Relaxed point defects in Zr3N4 (Pnma)

Each is one defect in a periodic cell, named by the atoms that it adds and removes. Nearby atoms may have rearranged, and its site needn't be the most stable one. Unless it was free, the lattice is the bulk crystal's, which may come from another functional.

One interstitial Mg atom (MgN96Zr72, charge +2), relaxed in r2SCAN:
169
Lattice="-9.7969 -9.8461 0 9.7969 -9.8461 0 -9.7969 0 10.8171" pbc="T T T"
N -1.388 -15.59 0.19
N -1.299 -12.309 0.18
N -1.387 -9.031 0.192
N 8.387 -9.018 0.213
N -1.41 -5.756 0.213
N -1.414 -2.464 0.219
N 5.913 -10.655 0.315
N -3.886 -7.416 0.312
N 5.91 -7.359 0.313
N -3.885 -4.12 0.315
N -3.913 -13.882 0.41
N -3.912 -10.74 0.411
Zr -6.173 -14.043 0.961
Zr 3.87 -13.957 1.031
Zr 3.87 -10.664 1.031
Zr -6.175 -10.575 0.96
Zr -5.94 -7.376 1.026
Zr 3.857 -7.398 1.027
Zr 0.74 -15.619 1.34
Zr 0.746 -12.314 1.315
Zr 0.741 -9.009 1.341
Zr -9.169 -9.017 1.372
Zr 0.628 -5.764 1.373
Zr 0.616 -2.468 1.395
Zr -2.062 -14.028 1.518
Zr -2.056 -10.607 1.513
Zr -2.278 -17.245 1.625
Zr -2.278 -7.387 1.625
Zr -2.289 -4.113 1.636
Zr -2.289 -0.827 1.637
Mg -4.251 -12.309 1.813
N 2.604 -12.312 2.342
N -7.245 -9.03 2.318
N 2.598 -9.021 2.338
N -7.199 -5.756 2.338
N 2.552 -5.747 2.319
N -0.029 -13.948 2.43
N -7.298 -12.314 2.356
N -0.027 -10.676 2.43
N -0.065 -17.212 2.452
N -9.893 -10.658 2.457
N -0.064 -7.412 2.452
N -0.096 -4.121 2.457
N -4.946 -17.215 2.975
N -5.034 -13.862 3
N -2.458 -12.309 3.008
N -5.038 -10.757 3.001
N 4.861 -10.659 2.982
N -4.948 -7.406 2.975
N -4.936 -4.115 2.982
N -2.331 -18.858 3.107
N -2.33 -15.57 3.08
N -2.33 -9.051 3.081
N -2.331 -5.765 3.107
N -2.334 -2.465 3.109
Zr -7.147 -13.935 3.837
Zr -7.146 -10.683 3.835
Zr 2.633 -10.672 3.824
Zr -7.162 -7.397 3.837
Zr 2.633 -7.377 3.836
Zr -7.162 -4.102 3.825
Zr -4.253 -15.549 4.031
Zr -4.251 -9.071 4.03
Zr -4.225 -18.858 4.08
Zr -4.225 -5.762 4.08
Zr -4.232 -2.463 4.073
Zr -1.053 -13.959 4.385
Zr -4.195 -12.31 4.397
Zr -10.848 -10.666 4.427
Zr -1.056 -10.661 4.385
Zr -10.86 -7.386 4.416
Zr -1.063 -7.389 4.415
Zr -1.052 -4.108 4.426
N -8.793 -13.957 5.124
N 0.996 -13.949 5.103
N -8.793 -10.666 5.124
N 0.995 -10.673 5.103
N -8.799 -7.381 5.112
N 0.998 -7.395 5.112
N -6.298 -15.599 5.218
N -6.301 -9.021 5.22
N 3.491 -9.029 5.225
N -6.306 -5.746 5.225
N -6.314 -2.464 5.22
N -6.306 -12.31 5.276
N -3.498 -17.224 5.622
N -3.506 -13.956 5.645
N -13.3 -10.674 5.633
N -3.504 -10.663 5.643
N -3.497 -7.394 5.622
N -3.502 -4.099 5.632
N -10.804 -12.309 5.731
N -1.037 -12.31 5.687
N -10.815 -9.02 5.731
N -1.02 -9.043 5.714
N -1.018 -5.752 5.73
N -10.818 -5.728 5.713
Zr -8.751 -15.597 6.426
Zr -8.729 -12.31 6.418
Zr 1.033 -12.31 6.415
Zr -8.748 -9.023 6.424
Zr 1.033 -9.034 6.418
Zr -8.763 -5.739 6.419
Zr -5.571 -17.247 6.766
Zr -5.573 -13.967 6.824
Zr -5.573 -10.656 6.823
Zr -5.57 -7.376 6.767
Zr -5.593 -4.111 6.768
Zr -5.594 -0.819 6.767
Zr -2.643 -15.621 7.008
Zr -12.445 -12.311 6.984
Zr -12.443 -9.037 7.027
Zr -2.641 -8.999 7.01
Zr -2.646 -5.738 7.025
Zr -2.53 -12.31 7.125
N -7.476 -17.234 7.735
N -7.468 -13.958 7.749
N -7.467 -10.662 7.749
N -7.474 -7.385 7.735
N -7.495 -4.099 7.739
N -7.496 -0.829 7.739
N -4.842 -15.609 7.876
N -4.851 -12.311 7.909
N -14.642 -9.039 7.872
N -4.841 -9.011 7.875
N -4.843 -5.733 7.872
N -4.888 -2.463 7.879
N -9.737 -15.596 8.375
N -9.715 -12.309 8.358
N -9.737 -9.02 8.374
N 0.056 -9.028 8.392
N -9.741 -5.744 8.393
N -9.793 -2.463 8.37
N -2.566 -13.964 8.513
N -12.385 -13.927 8.534
N -12.385 -10.689 8.534
N -2.567 -10.654 8.513
N -12.377 -7.402 8.513
N -2.58 -7.369 8.513
Zr -7.559 -18.849 9.202
Zr -7.516 -15.59 9.229
Zr -7.476 -12.306 9.219
Zr -7.516 -9.022 9.229
Zr -7.558 -5.763 9.204
Zr -7.54 -2.46 9.229
Zr -10.43 -13.934 9.433
Zr -10.428 -10.68 9.431
Zr -10.478 -17.221 9.473
Zr -0.684 -10.655 9.501
Zr -10.477 -7.393 9.473
Zr -10.481 -4.115 9.501
Zr -13.671 -12.313 9.756
Zr -13.651 -9.078 9.85
Zr -3.839 -9.01 9.824
Zr -13.636 -5.767 9.823
Zr -3.853 -5.702 9.849
Zr -3.849 -12.311 9.851
N -5.895 -15.6 10.528
N -15.716 -9.004 10.492
N -5.894 -9.024 10.529
N -5.918 -5.774 10.494
N -8.401 -17.22 10.633
N -8.36 -13.954 10.62
N -15.747 -12.312 10.576
N -5.893 -12.312 10.551
N -8.36 -10.668 10.619
N -8.401 -7.402 10.633
N -18.166 -10.657 10.653
N -8.369 -4.119 10.653
